Relaxed point defects in CuSc3Zn2N (Fd-3m)

Each is one defect in a periodic cell, named by the atoms that it adds and removes. Nearby atoms may have rearranged, and its site needn't be the most stable one. Unless it was free, the lattice is the bulk crystal's, which may come from another functional.

One interstitial He atom (Cu8HeN8Sc24Zn16), relaxed in r2SCAN with the lattice free:
57
Lattice="-5.957 0 5.957 5.9569 0 5.9569 0 11.9137 0" pbc="T T T"
Cu -0.013 11.899 0.019
Zn 0.538 2.425 0.569
Sc 1.473 5.187 1.505
Sc -0.768 7.43 1.505
Sc 1.473 9.673 1.505
Sc -1.505 10.406 2.244
Zn 0.538 0.522 2.441
Zn 2.409 2.425 2.441
Cu -0.013 2.961 2.991
Cu -2.994 5.946 2.995
N 2.963 5.935 2.995
N -0.017 8.925 2.995
Cu 2.959 11.899 2.991
Zn -2.446 3.513 3.543
Zn -0.567 5.385 3.545
Zn 3.513 9.475 3.545
Sc 1.473 7.43 3.746
Sc -1.505 0.736 4.483
Sc 4.452 2.211 4.483
Sc 2.212 4.454 4.484
Sc 4.452 6.692 4.484
Sc -1.505 8.168 4.484
Sc -3.744 10.406 4.483
Sc 0.734 10.406 4.484
Sc 1.473 1.474 5.072
Sc -4.484 7.43 5.221
Zn -0.564 3.513 5.425
Zn -2.444 5.385 5.422
Zn 5.39 9.475 5.422
Zn 3.51 11.347 5.425
N 0.032 0.039 6.021
N 2.915 2.908 6.021
Cu -2.998 2.961 5.976
Cu -0.016 5.946 5.973
N 5.94 5.935 5.972
N -2.994 8.925 5.972
Cu 2.963 8.914 5.973
Zn -3.548 0.521 6.526
Zn 2.418 6.503 6.517
Zn 0.528 8.357 6.517
Sc 4.452 4.454 6.723
Sc -1.505 10.406 6.723
Sc -0.917 1.473 7.462
He 1.47 1.471 7.465
Sc 3.863 1.474 7.462
Sc 1.474 3.858 7.462
Sc -2.243 7.43 7.462
Sc 1.473 11.002 7.462
Sc -1.505 4.454 8.201
Zn 0.528 6.503 8.407
Zn 2.418 8.357 8.407
N 2.915 0.039 8.903
N 0.032 2.908 8.903
Cu -0.016 8.915 8.952
Zn -0.564 11.348 9.5
Sc 1.473 1.473 9.852
Sc 0.734 4.454 10.44
